Relaxed structures from a DFT study of these cases:
- S in place of one Al atom in the top plane of the Al(111) surface
- S in place of one Al atom 2.4 Å below the Al(111) surface
- S in place of one Al atom 4.7 Å below the Al(111) surface

They can include metastable forms, forms that only their symmetry keeps from distorting, and reference structures, such as a clean host or a free molecule. Many lattices were held, and may come from another functional. Learned potentials proposed many of the starting structures, and made any amorphous part.

A slab (41 Al and 1 S atoms), relaxed in rev-vdW-DF2 with the first 14 atoms held:
42
Lattice="7.553 0 0 -3.7765 6.5411 0 0 0 25.2" pbc="T T F"
Al 4.316 0.623 5.5
Al -0.54 1.557 5.5
Al 2.158 2.492 5.5
Al 4.856 3.426 5.5
Al 0 4.361 5.5
Al 2.697 5.295 5.5
Al -2.158 6.23 5.5
Al 5.935 0.311 7.831
Al 1.079 1.246 7.831
Al 3.776 2.18 7.831
Al -1.079 3.115 7.831
Al 1.618 4.049 7.831
Al 4.316 4.984 7.831
Al -0.54 5.918 7.831
Al 2.711 0.928 10.137
Al 5.405 1.861 10.134
Al 0.546 2.798 10.145
Al -1.602 4.663 10.126
Al 1.087 5.599 10.135
Al -3.764 6.54 10.137
Al 3.251 3.731 10.157
Al 4.364 0.616 12.51
Al -0.542 1.566 12.505
Al 2.186 2.503 12.499
Al 0.013 4.366 12.533
Al 2.714 5.298 12.481
Al -2.139 6.234 12.502
Al 4.887 3.446 12.567
Al 1.044 1.252 14.775
Al 3.79 2.151 14.81
Al 1.672 4.071 14.849
Al -0.503 5.945 14.845
Al -0.997 3.161 14.916
Al 4.289 5.031 14.902
Al 5.973 0.325 14.981
Al 3.433 3.435 17.145
Al -1.784 4.803 17.187
Al 1.865 1.003 17.271
Al 5.863 1.957 17.276
Al 0.765 3.735 17.438
Al 0.52 6.365 17.396
S 0.181 1.864 18.693

A slab (41 Al and 1 S atoms), relaxed in rev-vdW-DF2 with the first 14 atoms held:
42
Lattice="7.553 0 0 -3.7765 6.5411 0 0 0 25.2" pbc="T T F"
Al 4.316 0.623 5.5
Al -0.54 1.557 5.5
Al 2.158 2.492 5.5
Al 4.856 3.426 5.5
Al 0 4.361 5.5
Al 2.697 5.295 5.5
Al -2.158 6.23 5.5
Al 5.935 0.311 7.831
Al 1.079 1.246 7.831
Al 3.776 2.18 7.831
Al -1.079 3.115 7.831
Al 1.618 4.049 7.831
Al 4.316 4.984 7.831
Al -0.54 5.918 7.831
Al 2.706 0.926 10.132
Al 5.394 1.877 10.139
Al 0.543 2.803 10.141
Al 3.245 3.732 10.136
Al -1.622 4.662 10.133
Al 1.08 5.602 10.144
Al 3.776 6.532 10.125
Al 4.341 0.627 12.521
Al -0.537 1.566 12.488
Al 2.183 2.456 12.541
Al -0.007 4.341 12.508
Al 2.71 5.272 12.494
Al -2.159 6.213 12.506
Al 4.849 3.43 12.574
Al 5.981 0.262 14.84
Al 1.044 1.191 14.84
Al 1.602 4.007 14.788
Al -0.51 5.928 14.785
Al 3.814 2.158 14.903
Al -1.109 3.08 14.89
Al 4.319 4.989 14.968
Al 2.604 0.909 17.128
Al 0.525 2.707 17.15
Al 3.109 3.735 17.156
Al -1.476 4.753 17.17
Al 1.12 5.59 17.19
Al 5.471 1.723 17.27
S 4.812 3.542 18.711

A slab (41 Al and 1 S atoms), relaxed in rev-vdW-DF2 with the first 14 atoms held:
42
Lattice="7.553 0 0 -3.7765 6.5411 0 0 0 25.2" pbc="T T F"
Al 4.316 0.623 5.5
Al -0.54 1.557 5.5
Al 2.158 2.492 5.5
Al 4.856 3.426 5.5
Al 0 4.361 5.5
Al 2.697 5.295 5.5
Al -2.158 6.23 5.5
Al 5.935 0.311 7.831
Al 1.079 1.246 7.831
Al 3.776 2.18 7.831
Al -1.079 3.115 7.831
Al 1.618 4.049 7.831
Al 4.316 4.984 7.831
Al -0.54 5.918 7.831
Al 2.689 0.937 10.145
Al 5.394 1.869 10.127
Al 0.55 2.797 10.106
Al 3.246 3.728 10.115
Al -1.613 4.669 10.135
Al 1.075 5.607 10.095
Al 3.773 6.528 10.122
Al 4.307 0.614 12.493
Al -0.525 1.58 12.454
Al 4.846 3.431 12.5
Al 0.006 4.351 12.46
Al 2.694 5.292 12.472
Al -2.18 6.236 12.457
Al 2.16 2.542 12.558
Al 5.977 0.427 14.771
Al -1.029 3.143 14.84
Al -0.675 5.938 14.773
Al 1.064 1.307 14.857
Al 3.791 2.175 14.873
Al 4.281 4.965 14.858
S 1.339 4.879 15.504
Al 2.733 0.795 17.18
Al 5.439 1.738 17.24
Al -1.57 4.543 17.24
Al 0.606 2.664 17.298
Al 3.344 3.614 17.291
Al 3.808 6.449 17.274
Al 1.126 5.439 17.813

A slab (41 Al and 1 S atoms), relaxed in rev-vdW-DF2 with the first 14 atoms held:
42
Lattice="7.553 0 0 -3.7765 6.5411 0 0 0 25.2" pbc="T T F"
Al 4.316 0.623 5.5
Al -0.54 1.557 5.5
Al 2.158 2.492 5.5
Al 4.856 3.426 5.5
Al 0 4.361 5.5
Al 2.697 5.295 5.5
Al -2.158 6.23 5.5
Al 5.935 0.311 7.831
Al 1.079 1.246 7.831
Al 3.776 2.18 7.831
Al -1.079 3.115 7.831
Al 1.618 4.049 7.831
Al 4.316 4.984 7.831
Al -0.54 5.918 7.831
Al 2.695 0.924 10.134
Al 5.388 1.873 10.136
Al 0.539 2.798 10.059
Al 3.253 3.71 10.109
Al -1.607 4.695 10.105
Al 1.086 5.605 10.133
Al 3.747 6.537 10.103
Al -0.538 1.583 12.469
Al 2.123 2.474 12.47
Al 4.876 3.465 12.466
Al 0.027 4.333 12.469
Al 2.725 5.253 12.463
Al -2.201 6.222 12.464
S 4.311 0.614 13.26
Al 1.105 1.249 14.811
Al -1.084 3.072 14.81
Al 1.592 4.058 14.808
Al 4.315 4.975 14.838
Al 6.056 0.278 14.884
Al 3.73 2.291 14.881
Al -0.622 5.81 14.887
Al 2.731 0.924 17.165
Al 5.385 1.837 17.169
Al 0.545 2.8 17.234
Al 1.07 5.626 17.172
Al 3.233 3.755 17.282
Al -1.629 4.644 17.286
Al -3.746 6.535 17.282

A slab (41 Al and 1 S atoms), relaxed in rev-vdW-DF2 with the first 14 atoms held:
42
Lattice="7.553 0 0 -3.7765 6.5411 0 0 0 25.2" pbc="T T F"
Al 4.316 0.623 5.5
Al -0.54 1.557 5.5
Al 2.158 2.492 5.5
Al 4.856 3.426 5.5
Al 0 4.361 5.5
Al 2.697 5.295 5.5
Al -2.158 6.23 5.5
Al 5.935 0.311 7.831
Al 1.079 1.246 7.831
Al 3.776 2.18 7.831
Al -1.079 3.115 7.831
Al 1.618 4.049 7.831
Al 4.316 4.984 7.831
Al -0.54 5.918 7.831
Al 2.583 0.962 10.077
Al 5.478 1.953 10.08
Al 3.251 3.729 10.142
Al -1.62 4.687 10.142
Al 1.112 5.497 10.078
Al 3.761 6.53 10.142
Al 0.542 2.806 10.153
S 4.313 0.625 11.72
Al -0.496 1.556 12.559
Al 2.143 2.527 12.56
Al 4.817 3.433 12.556
Al -0.017 4.329 12.559
Al 2.727 5.325 12.552
Al -2.144 6.187 12.552
Al 5.935 0.326 14.82
Al 1.121 1.231 14.847
Al 3.774 2.168 14.823
Al -1.101 3.092 14.848
Al 1.619 4.085 14.849
Al -0.516 5.918 14.819
Al 4.321 4.984 14.892
Al 2.686 0.927 17.238
Al 5.404 1.884 17.238
Al 0.545 2.804 17.21
Al 3.258 3.715 17.224
Al -1.606 4.696 17.223
Al 1.093 5.597 17.238
Al 3.752 6.533 17.224
